Relaxed surfaces of LiSmS2 (I41/amd)

Miller indices refer to the conventional cell with roughly a = 5.5 Å, c = 11.3 Å. A slab's termination, or an adsorbate's site, needn't be the most stable one. Unless it was free, the lattice is the bulk crystal's, which may come from another functional.

A (001) slab (6 Li, 12 S and 6 Sm atoms), relaxed in r2SCAN:
24
Lattice="5.5461 0 0 0 5.5461 0 0 0 29.7595" pbc="T T F"
S 0 4.16 7.557
Sm 2.773 4.16 7.715
S 2.773 1.387 7.775
Li 0 1.387 7.97
Li 0 4.16 10.12
S 2.773 4.16 10.385
S 0 1.387 10.617
Sm 2.773 1.387 10.551
Sm 0 1.387 13.425
S 2.773 1.387 13.359
S 0 4.16 13.567
Li 2.773 4.16 13.666
Li 2.773 1.387 16.094
S 0 1.387 16.192
Sm 0 4.16 16.335
S 2.773 4.16 16.4
S 0 4.16 19.143
Sm 2.773 4.16 19.208
S 2.773 1.387 19.375
Li 0 1.387 19.639
Li 0 4.16 21.79
Sm 2.773 1.387 22.044
S 2.773 4.16 21.984
S 0 1.387 22.203

A (100) slab (8 Li, 16 S and 8 Sm atoms), relaxed in r2SCAN:
32
Lattice="5.5461 0 0 0 11.3575 0 0 0 23.7792" pbc="T T F"
S 4.16 1.295 7.587
S 1.387 10.063 7.587
Sm 1.387 1.498 7.798
S 1.387 4.228 7.767
S 4.16 7.129 7.767
Sm 4.16 9.859 7.798
Li 4.16 4.533 7.98
Li 1.387 6.824 7.98
Li 4.16 1.37 10.449
Li 1.387 9.988 10.449
S 1.387 1.456 10.463
Sm 1.387 4.264 10.473
Sm 4.16 7.094 10.473
S 4.16 9.902 10.463
S 4.16 4.317 10.584
S 1.387 7.041 10.584
S 4.16 1.362 13.196
S 1.387 9.996 13.196
Sm 1.387 1.415 13.306
S 1.387 4.223 13.316
Li 4.16 4.309 13.33
Li 1.387 7.049 13.33
S 4.16 7.135 13.316
Sm 4.16 9.942 13.306
Li 4.16 1.145 15.799
Li 1.387 10.212 15.799
S 1.387 1.45 16.012
Sm 1.387 4.18 15.981
Sm 4.16 7.177 15.981
S 4.16 9.907 16.012
S 4.16 4.384 16.193
S 1.387 6.973 16.193

A (101) slab (6 Li, 12 S and 6 Sm atoms), relaxed in r2SCAN:
24
Lattice="5.5461 0 0 -2.7731 6.3197 0 0 0 29.1651" pbc="T T F"
S 4.16 1.408 7.799
Li 1.387 1.54 8.225
S 1.387 3.848 9.043
Sm -1.387 3.713 9.076
Sm 4.16 0.058 10.127
S -1.387 6.3 10.178
S 4.16 2.568 11.468
Li 1.387 2.752 11.547
Li -1.387 5.229 12.722
S 1.387 5.215 12.729
Sm 4.16 1.375 13.969
S 1.387 1.453 13.965
S -1.387 3.886 15.2
Sm 1.387 3.964 15.197
Li 1.387 0.11 16.443
S 4.16 0.124 16.436
Li 4.16 2.586 17.618
S 1.387 2.771 17.697
Sm 1.387 5.281 19.038
S -1.387 5.358 18.987
S 4.16 1.49 20.122
Sm 1.387 1.626 20.089
Li -1.387 3.799 20.94
S 1.387 3.93 21.366

A (105) slab (10 Li, 20 S and 10 Sm atoms), relaxed in r2SCAN with the first 16 atoms held:
40
Lattice="5.5461 0 0 -2.7731 14.9831 0 0 0 25.4446" pbc="T T F"
S -1.387 7.803 10.836
Sm 1.387 7.823 10.883
Li -1.387 14.031 11.409
S 1.387 14.012 11.361
Li 4.16 5.257 11.934
S 1.387 5.276 11.982
S -1.387 11.484 12.507
Sm 1.387 11.465 12.46
S 4.16 2.671 12.938
Sm 1.387 2.69 12.985
Li -1.387 8.899 13.511
S 1.387 8.879 13.463
Li 4.16 0.124 14.036
S 1.387 0.144 14.084
Sm 1.387 6.333 14.562
S 4.16 6.352 14.609
S 4.16 0.451 7.822
Li 1.387 0.199 8.222
S 1.387 6.733 8.289
Sm 4.16 6.552 8.482
S -1.387 12.801 8.726
Sm 1.387 12.986 8.849
S 4.16 4.234 9.451
Li 1.387 4.29 9.646
S 1.387 10.399 9.938
Li -1.387 10.797 10.121
Sm 4.16 1.612 10.218
S 1.387 1.679 10.368
S 1.387 12.476 15.077
Sm -1.387 12.544 15.227
Li 4.16 3.358 15.324
S 1.387 3.757 15.507
Li 1.387 9.865 15.799
S -1.387 9.921 15.994
Sm 1.387 1.169 16.595
S 4.16 1.355 16.719
Sm -1.387 7.603 16.963
S 1.387 7.422 17.156
Li 1.387 13.956 17.223
S -1.387 13.704 17.623
